Relaxed structures: I4/mcm CsN3(100) on P63mc ZnS(10-10) [4H polytype]

2 cells of CsN3(100) on 2 of ZnS(10-10), with [001] along [1-210]; the film is strained by −4.4% and −4.8% in the plane and +6.1% along its normal. The learned potential PET-MAD placed the film on the substrate, for up to three pairs of terminations. DFT then relaxed up to 6 Å on each side of the interface, with the rest of the substrate held and the rest of the film rigid, and the same atoms of each slab alone.

The interface (24 Cs, 72 N, 48 S and 48 Zn atoms), relaxed in r2SCAN+rVV10:
192
Lattice="7.5918 0 0 0 12.425 0 0 0 53.76" pbc="T T F"
S 3.791 0.62 7.16
S 7.587 0.62 7.16
Zn -0.001 2.664 7.84
Zn 3.795 2.664 7.84
Zn 1.893 12.233 8.221
Zn 5.689 12.233 8.221
S 1.896 9.954 8.292
S 5.692 9.954 8.292
S 1.896 3.836 8.386
S 5.692 3.836 8.386
Zn 1.893 6.008 8.965
Zn 5.689 6.008 8.965
Zn 3.795 9.543 9.435
Zn 7.59 9.543 9.435
S 3.792 7.029 9.543
S 7.588 7.029 9.543
S 1.897 0.694 10.537
S 5.693 0.694 10.537
Zn 1.897 2.979 10.671
Zn 5.693 2.979 10.671
S 3.795 3.869 11.681
S 7.591 3.869 11.681
S 0 10.081 11.714
S 3.795 10.081 11.714
Zn 3.795 12.41 11.69
Zn 7.591 12.41 11.69
Zn 0 6.196 11.752
Zn 3.796 6.196 11.752
S 1.898 6.989 12.794
S 5.694 6.989 12.794
Zn 1.898 9.319 12.794
Zn 5.694 9.319 12.794
S 0 0.776 13.89
S 3.796 0.776 13.89
Zn 0 3.107 13.89
Zn 3.796 3.107 13.89
S 1.898 3.886 14.986
S 5.694 3.886 14.986
Zn 1.898 6.209 14.986
Zn 5.694 6.209 14.986
S 1.898 10.098 14.986
S 5.694 10.098 14.986
Zn 1.898 12.422 14.986
Zn 5.694 12.422 14.986
S 0 6.989 16.082
S 3.796 6.989 16.082
Zn 0 9.319 16.082
Zn 3.796 9.319 16.082
S 1.898 0.776 17.177
S 5.694 0.776 17.177
Zn 1.898 3.107 17.177
Zn 5.694 3.107 17.177
S 0 3.886 18.273
S 3.796 3.886 18.273
Zn 0 6.209 18.273
Zn 3.796 6.209 18.273
S 0 10.098 18.273
S 3.796 10.098 18.273
Zn 0 12.422 18.273
Zn 3.796 12.422 18.273
S 1.898 6.989 19.369
S 5.694 6.989 19.369
Zn 1.898 9.319 19.369
Zn 5.694 9.319 19.369
S 0 0.776 20.465
S 3.796 0.776 20.465
Zn 0 3.107 20.465
Zn 3.796 3.107 20.465
Zn 5.712 0.001 21.54
Zn 1.875 6.175 21.546
Zn 5.687 6.167 21.549
Zn 1.879 12.415 21.531
S 5.689 3.85 21.58
S 1.894 3.857 21.565
S 1.869 10.088 21.578
S 5.671 10.096 21.571
S 3.778 6.926 22.63
S 7.576 6.967 22.628
Zn 3.773 9.215 22.597
Zn 7.556 9.279 22.671
S 1.855 0.789 23.753
S 5.728 0.797 23.761
Zn 1.885 3.23 23.832
Zn 5.652 3.232 23.866
Zn 3.797 12.183 24.146
Zn 3.742 6.073 24.817
Zn 7.562 6.08 24.791
S 3.743 10.034 24.83
S 7.504 10.068 24.899
Zn 0 12.387 24.861
S 3.754 3.774 25.01
S 7.575 3.781 24.965
Zn 5.619 9.049 25.82
Zn 1.809 9.086 25.777
S 5.655 6.813 25.919
S 1.848 6.853 25.952
N 0.017 0.514 26.805
N 0.564 1.317 27.486
Cs 3.633 -0.001 27.703
N 1.97 9.801 27.709
N 5.306 9.519 27.853
N 1.091 2.04 28.231
N 5.369 2.758 28.221
Cs 7.439 5.056 28.293
Cs 3.655 5.266 28.403
N 5.522 8.644 28.625
N 2.169 9.055 28.61
N 5.538 1.972 29.067
N 5.756 7.795 29.387
Cs 7.408 11.175 29.388
N 2.333 8.35 29.518
N 5.672 1.132 29.894
N 1.627 5.387 30.907
N 5.508 4.446 31.15
N 2.186 12.081 31.186
N 5.347 10.265 31.568
Cs 0.26 2.068 31.868
Cs 0.215 8.136 31.949
N 1.794 4.911 31.97
N 5.936 5.022 32.085
Cs 3.956 7.658 32.082
N 2.072 11.352 32.108
N 5.84 11.044 32.297
Cs 4.087 1.85 32.366
N 1.945 4.418 33.028
N 6.354 5.612 33.017
N 1.945 10.63 33.028
N 6.354 11.825 33.017
N 1.941 1.305 34.527
N 6.336 2.503 34.525
N 1.941 7.517 34.527
N 6.336 8.716 34.525
Cs 4.149 5.014 35.404
Cs 4.149 11.227 35.404
N 2.25 1.907 35.495
N 6.038 1.909 35.501
N 2.25 8.119 35.495
N 6.038 8.122 35.501
Cs 0.35 5.011 35.592
Cs 0.35 11.224 35.592
N 5.741 1.312 36.475
N 2.559 2.506 36.464
N 5.741 7.524 36.475
N 2.559 8.719 36.464
N 5.737 4.411 37.974
N 2.54 5.61 37.972
N 5.737 10.623 37.974
N 2.54 11.822 37.972
Cs 0.353 1.908 38.852
N 2.242 5.015 38.948
N 6.045 5.013 38.942
Cs 0.353 8.12 38.852
N 2.242 11.228 38.948
N 6.045 11.225 38.942
Cs 4.146 1.905 39.039
Cs 4.146 8.118 39.039
N 1.945 4.418 39.922
N 6.354 5.612 39.911
N 1.945 10.63 39.922
N 6.354 11.825 39.911
N 1.941 1.305 41.421
N 6.336 2.503 41.419
N 1.941 7.517 41.421
N 6.336 8.716 41.419
Cs 4.166 5.047 42.287
Cs 4.166 11.259 42.287
N 6.243 1.843 42.385
N 2.172 1.962 42.366
N 6.243 8.055 42.385
N 2.172 8.175 42.366
Cs 0.374 4.981 42.465
Cs 0.374 11.193 42.465
N 6.152 1.173 43.348
N 2.403 2.626 43.311
N 6.152 7.385 43.348
N 2.403 8.838 43.311
N 5.892 4.199 44.797
N 2.257 5.833 44.834
N 5.892 10.412 44.797
N 2.257 12.046 44.834
N 6.202 4.991 45.619
N 6.202 11.203 45.619
N 2.468 5.033 45.677
N 2.468 11.245 45.677
Cs 4.298 1.725 45.791
Cs 0.493 2.11 45.785
Cs 4.298 7.937 45.791
Cs 0.493 8.322 45.785
N 6.521 5.761 46.439
N 6.521 11.974 46.439
N 2.679 4.247 46.518
N 2.679 10.46 46.518

The strained slab of I4/mcm CsN3(100) alone (24 Cs and 72 N atoms), relaxed in r2SCAN+rVV10:
96
Lattice="7.5918 0 0 0 12.425 0 0 0 32" pbc="T T F"
N 2.473 1.131 6.699
N 2.543 7.338 6.691
N 6.39 2.682 6.78
N 6.319 8.884 6.773
Cs 4.153 4.814 7.426
Cs 4.126 11.054 7.427
N 2.294 1.923 7.542
Cs 0.349 5.243 7.484
N 2.329 8.125 7.532
Cs 0.323 11.421 7.478
N 6.059 1.904 7.59
N 6.021 8.105 7.596
N 5.733 1.109 8.407
N 2.117 2.732 8.39
N 5.731 7.309 8.424
N 2.114 8.928 8.376
N 5.986 4.275 9.877
N 2.271 5.744 9.917
N 5.971 10.489 9.877
N 2.254 11.954 9.912
Cs 0.218 1.885 10.741
Cs 0.219 8.098 10.742
N 6.088 4.95 10.838
N 6.081 11.163 10.838
Cs 4.009 1.955 10.938
N 2.034 5.08 10.863
Cs 4.008 8.167 10.942
N 2.026 11.291 10.861
N 1.792 4.424 11.809
N 6.202 5.618 11.798
N 1.792 10.636 11.809
N 6.202 11.83 11.798
N 1.788 1.31 13.308
N 6.184 2.509 13.306
N 1.788 7.523 13.308
N 6.184 8.721 13.306
Cs 3.996 5.02 14.185
Cs 3.996 11.232 14.185
N 2.097 1.912 14.276
N 5.886 1.915 14.282
N 2.097 8.125 14.276
N 5.886 8.127 14.282
Cs 0.197 5.017 14.373
Cs 0.197 11.23 14.373
N 2.406 2.512 15.245
N 2.406 8.724 15.245
N 5.588 1.317 15.256
N 5.588 7.53 15.256
N 5.584 4.417 16.755
N 2.388 5.615 16.753
N 5.584 10.629 16.755
N 2.388 11.828 16.753
Cs 0.201 1.913 17.633
Cs 0.201 8.126 17.633
N 2.09 5.021 17.729
N 5.893 5.019 17.723
N 2.09 11.233 17.729
N 5.893 11.231 17.723
Cs 3.993 1.911 17.82
Cs 3.993 8.123 17.82
N 1.792 4.424 18.703
N 6.202 5.618 18.692
N 1.792 10.636 18.703
N 6.202 11.83 18.692
N 1.788 1.31 20.202
N 6.184 2.509 20.2
N 1.788 7.523 20.202
N 6.184 8.721 20.2
N 2.02 1.968 21.147
Cs 4.013 5.053 21.067
N 2.02 8.181 21.147
Cs 4.013 11.265 21.067
N 6.09 1.848 21.165
Cs 0.221 4.987 21.246
N 6.09 8.061 21.165
Cs 0.221 11.199 21.246
N 6 1.178 22.129
N 2.25 2.632 22.092
N 6 7.391 22.129
N 2.25 8.844 22.092
N 5.739 4.205 23.578
N 2.104 5.839 23.615
N 5.739 10.417 23.578
N 2.104 12.052 23.615
N 6.05 4.996 24.4
N 6.05 11.209 24.4
N 2.315 5.038 24.458
N 2.315 11.251 24.458
Cs 4.146 1.73 24.572
Cs 0.341 2.115 24.566
Cs 4.146 7.943 24.572
Cs 0.341 8.328 24.566
N 6.368 5.767 25.22
N 6.368 11.98 25.22
N 2.526 4.253 25.299
N 2.526 10.466 25.299
